Relaxed structures from a DFT study of P at the coincidence interface of Rh(111) with Ta-terminated WC-type TaN(0001)

They can include metastable forms and reference structures, such as a clean host or a free molecule. Learned potentials proposed many of the starting structures, and made any amorphous part.

A slab (N39PRh96Ta52, net moment 2.4 μB), relaxed in r2SCAN with the first 42 atoms held:
188
Lattice="10.7495 0 0 -5.3747 9.3093 0 0 0 34.85" pbc="T T F"
N 0.803 2.876 13.643
N 3.677 3.555 13.647
N -1.272 5.027 13.647
N 1.627 5.719 13.626
N 4.501 6.427 13.643
N -0.423 7.855 13.643
N 2.477 8.576 13.647
N 10.725 0.002 13.669
N 2.876 0.699 13.669
N 5.783 1.403 13.678
N 8.663 2.167 13.678
N 6.561 4.279 13.678
N -3.345 7.148 13.669
Ta 4.581 0.181 15.133
Ta 7.5 0.917 15.143
Ta -0.427 1.738 15.133
Ta 2.408 2.373 15.134
Ta 5.281 3.034 15.143
Ta 8.224 3.897 15.143
Ta 0.376 4.587 15.11
Ta 3.234 5.202 15.11
Ta 6.103 5.931 15.133
Ta -1.661 6.716 15.134
Ta 1.272 7.369 15.11
Ta 4.135 8.069 15.134
Ta -3.747 8.822 15.115
Rh 1.627 5.719 17.247
Rh 1.612 1.021 17.314
Rh 0.365 3.272 17.317
Rh 3.107 3.513 17.302
Rh -1.023 5.542 17.302
Rh 4.377 5.85 17.317
Rh 0.139 8.036 17.317
Rh -2.434 8.082 17.314
Rh 2.798 8.104 17.302
Rh 5.704 8.055 17.314
Rh 9.627 0.943 17.37
Rh 4.24 1.18 17.37
Rh 7.139 5.726 17.37
Rh 6.875 1.106 17.512
Rh 8.373 3.261 17.512
Rh 5.757 3.482 17.512
P 5.76 1.419 4.716
Ta 4.492 0.195 6.475
Ta 7.459 0.937 6.475
Ta -0.414 1.656 6.51
Ta 2.443 2.379 6.505
Ta 5.335 3.135 6.475
Ta 8.25 3.818 6.507
Ta 0.386 4.525 6.501
Ta 3.273 5.267 6.507
Ta 6.164 5.968 6.514
Ta -1.699 6.653 6.509
Ta 1.218 7.379 6.502
Ta 4.122 8.111 6.513
Ta -3.751 8.808 6.515
N 5.762 1.422 7.934
N 2.858 0.703 7.977
N 8.669 2.144 7.976
N 0.81 2.853 7.967
N 3.684 3.579 7.972
N 6.591 4.296 7.977
N -1.275 4.996 7.968
N 1.624 5.728 7.964
N 4.52 6.44 7.977
N -3.338 7.148 7.979
N -0.444 7.854 7.972
N 2.461 8.578 7.974
N 5.354 9.3 7.98
Ta 4.522 0.227 9.359
Ta 7.418 0.947 9.361
Ta -0.437 1.662 9.374
Ta 2.457 2.377 9.367
Ta 5.347 3.092 9.36
Ta 8.24 3.808 9.37
Ta 0.386 4.526 9.364
Ta 3.28 5.243 9.367
Ta 6.172 5.956 9.377
Ta -1.683 6.673 9.371
Ta 1.213 7.393 9.362
Ta 4.109 8.11 9.374
Ta -3.746 8.821 9.377
N 2.872 0.705 10.811
N 5.765 1.421 10.803
N 8.655 2.141 10.812
N 0.802 2.856 10.805
N 3.697 3.565 10.805
N 6.584 4.283 10.813
N -1.273 5.003 10.806
N 1.626 5.72 10.796
N 4.52 6.436 10.809
N -3.337 7.15 10.815
N -0.441 7.869 10.804
N 2.456 8.589 10.806
N 5.35 9.303 10.815
Ta 4.529 0.224 12.246
Ta 2.457 2.373 12.246
Ta 0.384 4.53 12.236
Ta 3.278 5.237 12.236
Ta -1.685 6.675 12.247
Ta 1.218 7.391 12.235
Ta 4.11 8.11 12.248
Ta 7.422 0.948 12.252
Ta -0.439 1.67 12.251
Ta 5.347 3.085 12.252
Ta 8.236 3.814 12.256
Ta 6.167 5.954 12.252
Ta -3.747 8.822 12.252
Rh 0.276 0.277 19.592
Rh 2.966 0.302 19.591
Rh 5.604 0.266 19.64
Rh 8.291 0.278 19.634
Rh -1.01 2.58 19.64
Rh 1.669 2.636 19.6
Rh 4.334 2.671 19.633
Rh -2.364 4.9 19.634
Rh 0.315 4.92 19.601
Rh 2.977 4.982 19.601
Rh 5.668 5.004 19.64
Rh -1.062 7.226 19.601
Rh -3.731 7.27 19.591
Rh 1.592 7.257 19.601
Rh 4.278 7.297 19.6
Rh 7.003 2.616 19.703
Rh 0.304 1.826 21.802
Rh 2.979 1.844 21.802
Rh 5.648 1.843 21.829
Rh 8.351 1.829 21.829
Rh -1.04 4.147 21.812
Rh 1.645 4.165 21.798
Rh 4.325 4.193 21.811
Rh 7.011 4.176 21.83
Rh -2.403 6.488 21.803
Rh 0.275 6.483 21.799
Rh 2.967 6.51 21.798
Rh 5.662 6.518 21.802
Rh -3.746 8.823 21.791
Rh -1.08 8.813 21.802
Rh 1.602 8.818 21.812
Rh 4.309 8.826 21.802
Rh 1.635 1.064 24.011
Rh 4.313 1.058 24.011
Rh 7.003 1.061 24.012
Rh 9.701 1.064 24.01
Rh 0.295 3.392 24.006
Rh 2.977 3.394 24.004
Rh 5.659 3.396 24.013
Rh 8.354 3.392 24.012
Rh -1.056 5.717 24.005
Rh 1.631 5.72 23.997
Rh 4.314 5.727 24.007
Rh 7.002 5.727 24.01
Rh -2.403 8.044 24.012
Rh 0.283 8.04 24.007
Rh 2.972 8.048 24.005
Rh 5.661 8.051 24.011
Rh 0.287 0.29 26.193
Rh 2.972 0.287 26.194
Rh 5.659 0.288 26.187
Rh 8.349 0.289 26.186
Rh -1.056 2.617 26.187
Rh 1.632 2.616 26.189
Rh 4.316 2.615 26.186
Rh 7.004 2.617 26.186
Rh -2.403 4.946 26.186
Rh 0.286 4.943 26.186
Rh 2.973 4.945 26.186
Rh 5.659 4.946 26.187
Rh -3.747 7.273 26.193
Rh -1.061 7.269 26.189
Rh 1.628 7.27 26.186
Rh 4.315 7.274 26.189
Rh 0.291 1.843 28.344
Rh 2.98 1.84 28.345
Rh 5.665 1.839 28.341
Rh 8.352 1.842 28.341
Rh -1.054 4.167 28.34
Rh 1.635 4.168 28.34
Rh 4.321 4.169 28.34
Rh 7.007 4.168 28.341
Rh -2.4 6.494 28.345
Rh 0.289 6.494 28.34
Rh 2.976 6.497 28.34
Rh 5.662 6.496 28.344
Rh -3.742 8.823 28.348
Rh -1.053 8.82 28.344
Rh 1.632 8.822 28.34
Rh 4.32 8.825 28.345

A slab (N39PRh96Ta52, net moment 3.3 μB), relaxed in r2SCAN with the first 42 atoms held:
188
Lattice="10.7495 0 0 -5.3747 9.3093 0 0 0 34.85" pbc="T T F"
N 0.803 2.876 13.643
N 3.677 3.555 13.647
N -1.272 5.027 13.647
N 1.627 5.719 13.626
N 4.501 6.427 13.643
N -0.423 7.855 13.643
N 2.477 8.576 13.647
N 10.725 0.002 13.669
N 2.876 0.699 13.669
N 5.783 1.403 13.678
N 8.663 2.167 13.678
N 6.561 4.279 13.678
N -3.345 7.148 13.669
Ta 4.581 0.181 15.133
Ta 7.5 0.917 15.143
Ta -0.427 1.738 15.133
Ta 2.408 2.373 15.134
Ta 5.281 3.034 15.143
Ta 8.224 3.897 15.143
Ta 0.376 4.587 15.11
Ta 3.234 5.202 15.11
Ta 6.103 5.931 15.133
Ta -1.661 6.716 15.134
Ta 1.272 7.369 15.11
Ta 4.135 8.069 15.134
Ta -3.747 8.822 15.115
Rh 1.627 5.719 17.247
Rh 1.612 1.021 17.314
Rh 0.365 3.272 17.317
Rh 3.107 3.513 17.302
Rh -1.023 5.542 17.302
Rh 4.377 5.85 17.317
Rh 0.139 8.036 17.317
Rh -2.434 8.082 17.314
Rh 2.798 8.104 17.302
Rh 5.704 8.055 17.314
Rh 9.627 0.943 17.37
Rh 4.24 1.18 17.37
Rh 7.139 5.726 17.37
Rh 6.875 1.106 17.512
Rh 8.373 3.261 17.512
Rh 5.757 3.482 17.512
Ta 4.521 0.229 6.504
Ta 7.415 0.946 6.505
Ta -0.441 1.661 6.504
Ta 2.454 2.377 6.503
Ta 5.348 3.093 6.505
Ta 8.241 3.809 6.505
Ta 0.386 4.525 6.5
Ta 3.282 5.241 6.5
Ta 6.175 5.958 6.504
Ta -1.681 6.674 6.503
Ta 1.214 7.391 6.5
Ta 4.108 8.107 6.503
Ta -3.748 8.822 6.505
N 2.868 0.706 7.97
N 5.762 1.422 7.971
N 8.656 2.14 7.971
N 0.8 2.854 7.968
N 3.695 3.569 7.968
N 6.588 4.286 7.971
N -1.269 5.003 7.968
N 1.627 5.719 7.964
N 4.522 6.436 7.968
N -3.335 7.152 7.97
N -0.441 7.868 7.968
N 2.455 8.585 7.968
N 5.349 9.3 7.97
Ta 4.522 0.228 9.37
Ta 7.417 0.946 9.371
Ta -0.44 1.663 9.37
Ta 2.455 2.376 9.367
Ta 5.348 3.092 9.371
Ta 8.241 3.81 9.371
Ta 0.386 4.526 9.363
Ta 3.281 5.241 9.363
Ta 6.174 5.957 9.37
Ta -1.682 6.674 9.367
Ta 1.215 7.391 9.363
Ta 4.109 8.107 9.367
Ta -3.748 8.822 9.37
N 2.87 0.704 10.811
N 5.765 1.421 10.813
N 8.655 2.143 10.812
N 0.8 2.855 10.804
N 3.696 3.566 10.805
N 6.585 4.285 10.812
N -1.272 5.005 10.805
N 1.627 5.719 10.796
N 4.521 6.436 10.804
N -3.337 7.151 10.811
N -0.44 7.867 10.804
N 2.458 8.588 10.805
N 5.349 9.303 10.811
Ta -0.439 1.67 12.25
Ta 2.456 2.373 12.246
Ta 0.384 4.53 12.235
Ta 3.279 5.237 12.235
Ta 6.167 5.955 12.25
Ta -1.685 6.675 12.246
Ta 1.219 7.391 12.235
Ta 4.111 8.11 12.246
Ta 4.528 0.224 12.25
Ta 7.423 0.948 12.256
Ta 5.347 3.086 12.256
Ta 8.236 3.815 12.256
Ta -3.748 8.822 12.251
Rh 0.277 0.277 19.591
Rh 2.966 0.302 19.59
Rh 5.605 0.267 19.645
Rh 8.291 0.278 19.638
Rh -1.011 2.58 19.639
Rh 1.669 2.637 19.599
Rh 4.334 2.672 19.633
Rh -2.364 4.9 19.634
Rh 0.315 4.92 19.6
Rh 2.976 4.982 19.599
Rh 5.667 5.005 19.64
Rh -1.062 7.226 19.6
Rh -3.731 7.271 19.591
Rh 1.592 7.258 19.6
Rh 4.278 7.296 19.599
Rh 7.003 2.616 19.707
Rh 0.306 1.827 21.801
Rh 2.978 1.844 21.802
Rh 5.646 1.845 21.833
Rh 8.353 1.832 21.833
Rh -1.039 4.15 21.812
Rh 1.645 4.165 21.798
Rh 4.324 4.195 21.811
Rh 7.012 4.181 21.829
Rh -2.403 6.489 21.803
Rh 0.275 6.482 21.798
Rh 2.968 6.508 21.798
Rh 5.663 6.519 21.802
Rh -3.745 8.823 21.791
Rh -1.083 8.812 21.802
Rh 1.603 8.815 21.815
Rh 4.314 8.825 21.802
Rh 1.635 1.064 24.015
Rh 4.317 1.061 24.006
Rh 7.004 1.062 24.02
Rh 9.699 1.066 24.005
Rh 0.294 3.391 24.007
Rh 2.978 3.393 24.006
Rh 5.659 3.393 24.008
Rh 8.355 3.388 24.007
Rh -1.056 5.718 24.008
Rh 1.631 5.722 23.998
Rh 4.315 5.728 24.009
Rh 7.003 5.724 24.011
Rh -2.4 8.047 24.012
Rh 0.287 8.043 24.002
Rh 2.968 8.05 23.999
Rh 5.659 8.053 24.012
Rh 0.291 0.279 26.196
Rh 2.97 0.276 26.196
Rh 5.654 0.285 26.186
Rh 8.355 0.286 26.185
Rh -1.055 2.618 26.186
Rh 1.633 2.612 26.185
Rh 4.315 2.615 26.186
Rh 7.004 2.624 26.185
Rh 0.283 4.946 26.182
Rh 2.977 4.948 26.182
Rh -2.411 4.954 26.189
Rh 5.669 4.953 26.19
Rh -3.746 7.273 26.187
Rh -1.071 7.275 26.191
Rh 1.628 7.27 26.186
Rh 4.327 7.277 26.192
Rh 5.665 1.84 28.337
Rh 8.352 1.842 28.336
Rh 0.287 1.854 28.346
Rh 2.984 1.852 28.348
Rh 7.007 4.138 28.338
Rh -1.046 4.16 28.343
Rh 1.637 4.17 28.332
Rh 4.315 4.16 28.343
Rh 0.301 6.491 28.342
Rh 2.966 6.497 28.342
Rh -1.026 8.837 28.341
Rh 1.633 8.824 28.335
Rh 4.293 8.843 28.342
Rh -2.332 6.458 28.429
Rh 5.598 6.46 28.427
Rh -3.741 8.9 28.433
P -3.742 7.271 29.951

A slab (N39PRh95Ta52), relaxed in r2SCAN with the first 42 atoms held:
187
Lattice="10.7495 0 0 -5.3747 9.3093 0 0 0 34.85" pbc="T T F"
N 0.803 2.876 13.643
N 3.677 3.555 13.647
N -1.272 5.027 13.647
N 1.627 5.719 13.626
N 4.501 6.427 13.643
N -0.423 7.855 13.643
N 2.477 8.576 13.647
N 10.725 0.002 13.669
N 2.876 0.699 13.669
N 5.783 1.403 13.678
N 8.663 2.167 13.678
N 6.561 4.279 13.678
N -3.345 7.148 13.669
Ta 4.581 0.181 15.133
Ta 7.5 0.917 15.143
Ta -0.427 1.738 15.133
Ta 2.408 2.373 15.134
Ta 5.281 3.034 15.143
Ta 8.224 3.897 15.143
Ta 0.376 4.587 15.11
Ta 3.234 5.202 15.11
Ta 6.103 5.931 15.133
Ta -1.661 6.716 15.134
Ta 1.272 7.369 15.11
Ta 4.135 8.069 15.134
Ta -3.747 8.822 15.115
Rh 1.627 5.719 17.247
Rh 1.612 1.021 17.314
Rh 0.365 3.272 17.317
Rh 3.107 3.513 17.302
Rh -1.023 5.542 17.302
Rh 4.377 5.85 17.317
Rh 0.139 8.036 17.317
Rh -2.434 8.082 17.314
Rh 2.798 8.104 17.302
Rh 5.704 8.055 17.314
Rh 9.627 0.943 17.37
Rh 4.24 1.18 17.37
Rh 7.139 5.726 17.37
Rh 6.875 1.106 17.512
Rh 8.373 3.261 17.512
Rh 5.757 3.482 17.512
P 5.759 1.419 4.716
Ta 4.491 0.195 6.475
Ta 7.459 0.937 6.475
Ta -0.415 1.656 6.51
Ta 2.443 2.379 6.505
Ta 5.335 3.135 6.475
Ta 8.25 3.818 6.507
Ta 0.386 4.525 6.501
Ta 3.274 5.267 6.507
Ta 6.165 5.968 6.514
Ta -1.699 6.654 6.509
Ta 1.218 7.379 6.502
Ta 4.122 8.111 6.513
Ta -3.751 8.808 6.515
N 5.762 1.422 7.934
N 2.858 0.703 7.977
N 8.67 2.144 7.976
N 0.81 2.853 7.967
N 3.684 3.579 7.972
N 6.591 4.296 7.977
N -1.275 4.996 7.968
N 1.623 5.728 7.963
N 4.52 6.44 7.977
N -3.338 7.148 7.98
N -0.444 7.853 7.972
N 2.462 8.578 7.974
N 5.353 9.3 7.98
Ta 4.522 0.227 9.359
Ta 7.418 0.947 9.361
Ta -0.437 1.662 9.374
Ta 2.458 2.377 9.367
Ta 5.347 3.092 9.361
Ta 8.24 3.807 9.371
Ta 0.386 4.526 9.364
Ta 3.28 5.243 9.367
Ta 6.172 5.956 9.377
Ta -1.683 6.673 9.371
Ta 1.212 7.393 9.362
Ta 4.109 8.11 9.374
Ta -3.746 8.821 9.377
N 2.872 0.705 10.811
N 5.765 1.421 10.803
N 8.655 2.141 10.812
N 0.802 2.856 10.805
N 3.697 3.565 10.805
N 6.584 4.283 10.813
N -1.272 5.003 10.806
N 1.626 5.72 10.796
N 4.52 6.436 10.809
N -3.337 7.15 10.815
N -0.441 7.869 10.804
N 2.456 8.589 10.806
N 5.35 9.303 10.815
Ta 4.529 0.224 12.246
Ta 2.456 2.373 12.246
Ta 0.384 4.53 12.236
Ta 3.278 5.237 12.236
Ta -1.685 6.675 12.247
Ta 1.218 7.391 12.235
Ta 4.11 8.11 12.248
Ta 7.422 0.948 12.252
Ta -0.439 1.67 12.251
Ta 5.347 3.085 12.252
Ta 8.236 3.814 12.256
Ta 6.167 5.954 12.252
Ta -3.747 8.823 12.252
Rh 0.276 0.277 19.592
Rh 2.966 0.302 19.592
Rh 5.604 0.266 19.639
Rh 8.29 0.278 19.632
Rh -1.011 2.579 19.637
Rh 1.669 2.637 19.598
Rh 4.334 2.672 19.631
Rh -2.364 4.9 19.634
Rh 0.315 4.919 19.599
Rh 2.976 4.982 19.599
Rh 5.668 5.005 19.641
Rh -1.062 7.226 19.601
Rh -3.732 7.27 19.606
Rh 1.592 7.257 19.598
Rh 4.278 7.297 19.6
Rh 7.003 2.615 19.702
Rh 0.304 1.829 21.799
Rh 2.98 1.847 21.8
Rh 5.648 1.843 21.827
Rh 8.352 1.83 21.827
Rh -1.038 4.146 21.809
Rh 1.645 4.165 21.803
Rh 4.323 4.191 21.809
Rh 7.012 4.177 21.828
Rh -2.399 6.487 21.811
Rh 0.278 6.481 21.796
Rh 2.965 6.509 21.795
Rh 5.658 6.516 21.811
Rh -3.746 8.828 21.8
Rh -1.08 8.813 21.8
Rh 1.602 8.817 21.809
Rh 4.31 8.826 21.8
Rh 1.635 1.064 24.003
Rh 4.311 1.059 24.007
Rh 7.003 1.061 24.009
Rh 9.704 1.066 24.006
Rh 0.3 3.395 24.01
Rh 2.972 3.397 24.008
Rh 5.657 3.396 24.009
Rh 8.357 3.393 24.009
Rh -1.057 5.717 23.996
Rh 1.63 5.715 24
Rh 4.314 5.728 23.999
Rh 7.002 5.724 24.019
Rh -2.401 8.046 24.02
Rh 0.283 8.038 24.004
Rh 2.971 8.046 24.001
Rh 5.658 8.052 24.019
Rh 0.293 0.297 26.183
Rh 2.966 0.295 26.184
Rh 5.659 0.289 26.178
Rh 8.35 0.289 26.177
Rh -1.043 2.624 26.183
Rh 1.632 2.65 26.233
Rh 4.303 2.623 26.184
Rh 7.004 2.617 26.177
Rh -2.395 4.948 26.176
Rh 0.314 4.927 26.229
Rh 2.945 4.93 26.23
Rh 5.65 4.948 26.176
Rh -3.748 7.273 26.189
Rh -1.058 7.261 26.179
Rh 1.628 7.256 26.183
Rh 4.313 7.266 26.179
Rh 0.273 1.817 28.32
Rh 2.994 1.811 28.32
Rh 5.664 1.839 28.337
Rh 8.351 1.842 28.336
Rh -1.088 4.169 28.316
Rh 4.351 4.167 28.315
Rh 7.005 4.168 28.334
Rh -2.398 6.494 28.336
Rh 0.273 6.521 28.315
Rh 2.99 6.526 28.316
Rh 5.657 6.493 28.336
Rh -3.744 8.827 28.34
Rh -1.055 8.82 28.337
Rh 1.631 8.823 28.336
Rh 4.319 8.826 28.338

A slab (N39PRh95Ta52, net moment 6.7 μB), relaxed in r2SCAN with the first 42 atoms held:
187
Lattice="10.7495 0 0 -5.3747 9.3093 0 0 0 34.85" pbc="T T F"
N 0.803 2.876 13.643
N 3.677 3.555 13.647
N -1.272 5.027 13.647
N 1.627 5.719 13.626
N 4.501 6.427 13.643
N -0.423 7.855 13.643
N 2.477 8.576 13.647
N 10.725 0.002 13.669
N 2.876 0.699 13.669
N 5.783 1.403 13.678
N 8.663 2.167 13.678
N 6.561 4.279 13.678
N -3.345 7.148 13.669
Ta 4.581 0.181 15.133
Ta 7.5 0.917 15.143
Ta -0.427 1.738 15.133
Ta 2.408 2.373 15.134
Ta 5.281 3.034 15.143
Ta 8.224 3.897 15.143
Ta 0.376 4.587 15.11
Ta 3.234 5.202 15.11
Ta 6.103 5.931 15.133
Ta -1.661 6.716 15.134
Ta 1.272 7.369 15.11
Ta 4.135 8.069 15.134
Ta -3.747 8.822 15.115
Rh 1.627 5.719 17.247
Rh 1.612 1.021 17.314
Rh 0.365 3.272 17.317
Rh 3.107 3.513 17.302
Rh -1.023 5.542 17.302
Rh 4.377 5.85 17.317
Rh 0.139 8.036 17.317
Rh -2.434 8.082 17.314
Rh 2.798 8.104 17.302
Rh 5.704 8.055 17.314
Rh 9.627 0.943 17.37
Rh 4.24 1.18 17.37
Rh 7.139 5.726 17.37
Rh 6.875 1.106 17.512
Rh 8.373 3.261 17.512
Rh 5.757 3.482 17.512
Ta 4.521 0.229 6.504
Ta 7.415 0.946 6.505
Ta -0.44 1.661 6.504
Ta 2.454 2.376 6.503
Ta 5.349 3.093 6.505
Ta 8.241 3.809 6.505
Ta 0.386 4.525 6.5
Ta 3.281 5.241 6.5
Ta 6.175 5.957 6.504
Ta -1.681 6.674 6.503
Ta 1.214 7.391 6.5
Ta 4.108 8.107 6.503
Ta -3.748 8.822 6.505
N 2.868 0.705 7.97
N 5.762 1.422 7.971
N 8.656 2.139 7.971
N 0.8 2.854 7.968
N 3.695 3.569 7.968
N 6.588 4.287 7.971
N -1.269 5.003 7.968
N 1.627 5.719 7.964
N 4.522 6.436 7.968
N -3.335 7.152 7.97
N -0.441 7.868 7.968
N 2.455 8.585 7.968
N 5.349 9.3 7.97
Ta 4.522 0.228 9.37
Ta 7.417 0.946 9.371
Ta -0.44 1.663 9.37
Ta 2.455 2.376 9.367
Ta 5.348 3.092 9.371
Ta 8.241 3.81 9.371
Ta 0.386 4.526 9.363
Ta 3.281 5.241 9.363
Ta 6.174 5.957 9.37
Ta -1.682 6.674 9.367
Ta 1.215 7.391 9.363
Ta 4.109 8.107 9.367
Ta -3.748 8.822 9.37
N 2.87 0.704 10.811
N 5.765 1.421 10.813
N 8.655 2.143 10.812
N 0.8 2.855 10.804
N 3.696 3.566 10.805
N 6.585 4.285 10.813
N -1.272 5.005 10.805
N 1.627 5.719 10.796
N 4.521 6.435 10.804
N -3.337 7.151 10.811
N -0.44 7.867 10.804
N 2.458 8.588 10.805
N 5.349 9.303 10.811
Ta 2.456 2.373 12.246
Ta 0.384 4.53 12.235
Ta 3.279 5.237 12.235
Ta -1.685 6.675 12.246
Ta 1.219 7.39 12.235
Ta 4.111 8.11 12.246
Ta 4.528 0.224 12.25
Ta 7.423 0.948 12.256
Ta -0.439 1.67 12.25
Ta 5.347 3.086 12.256
Ta 8.236 3.815 12.256
Ta 6.167 5.955 12.25
Ta -3.748 8.822 12.251
Rh 0.275 0.277 19.591
Rh 2.965 0.302 19.59
Rh 5.601 0.265 19.639
Rh 8.289 0.277 19.632
Rh -1.012 2.579 19.639
Rh 1.667 2.636 19.601
Rh 4.332 2.671 19.632
Rh -2.365 4.899 19.633
Rh 0.314 4.919 19.602
Rh 2.975 4.982 19.602
Rh 5.666 5.004 19.639
Rh -1.063 7.226 19.599
Rh -3.734 7.27 19.604
Rh 1.591 7.256 19.599
Rh 4.277 7.297 19.598
Rh 7.002 2.617 19.702
Rh 0.301 1.829 21.803
Rh 2.979 1.846 21.803
Rh 5.647 1.843 21.828
Rh 8.348 1.829 21.828
Rh -1.041 4.145 21.813
Rh 1.643 4.165 21.805
Rh 4.322 4.19 21.811
Rh 7.01 4.174 21.828
Rh -2.405 6.489 21.803
Rh 0.277 6.482 21.798
Rh 2.962 6.51 21.799
Rh 5.66 6.519 21.802
Rh -3.748 8.824 21.793
Rh -1.081 8.814 21.8
Rh 1.6 8.818 21.81
Rh 4.305 8.828 21.8
Rh 1.633 1.049 23.991
Rh 4.308 1.057 24.01
Rh 7.001 1.06 24.011
Rh 9.702 1.063 24.01
Rh 0.292 3.39 24.01
Rh 2.974 3.394 24.006
Rh 5.656 3.398 24.012
Rh 8.352 3.394 24.012
Rh -1.072 5.725 23.981
Rh 1.627 5.721 23.998
Rh 4.326 5.736 23.983
Rh 7 5.728 24.016
Rh -2.406 8.045 24.018
Rh 0.278 8.038 24.006
Rh 2.97 8.046 24.003
Rh 5.658 8.051 24.017
Rh 0.29 0.295 26.191
Rh 2.966 0.291 26.192
Rh 5.655 0.287 26.189
Rh 8.35 0.287 26.188
Rh -1.066 2.611 26.186
Rh 1.631 2.623 26.207
Rh 4.322 2.61 26.185
Rh 7.002 2.619 26.188
Rh -2.4 4.947 26.183
Rh 0.288 4.94 26.2
Rh 2.967 4.942 26.197
Rh 5.65 4.947 26.184
Rh -3.749 7.272 26.208
Rh -1.062 7.263 26.187
Rh 1.625 7.28 26.184
Rh 4.312 7.268 26.186
P 1.634 4.18 28.097
Rh 5.66 1.839 28.346
Rh 8.35 1.842 28.346
Rh 7.002 4.166 28.345
Rh -2.394 6.488 28.345
Rh 5.649 6.489 28.346
Rh -1.056 8.82 28.349
Rh 1.627 8.819 28.346
Rh 4.315 8.827 28.35
Rh 0.283 1.848 28.358
Rh 2.983 1.839 28.359
Rh -1.059 4.159 28.354
Rh 4.312 4.162 28.353
Rh 0.293 6.492 28.352
Rh 2.967 6.501 28.352
Rh -3.745 8.832 28.35
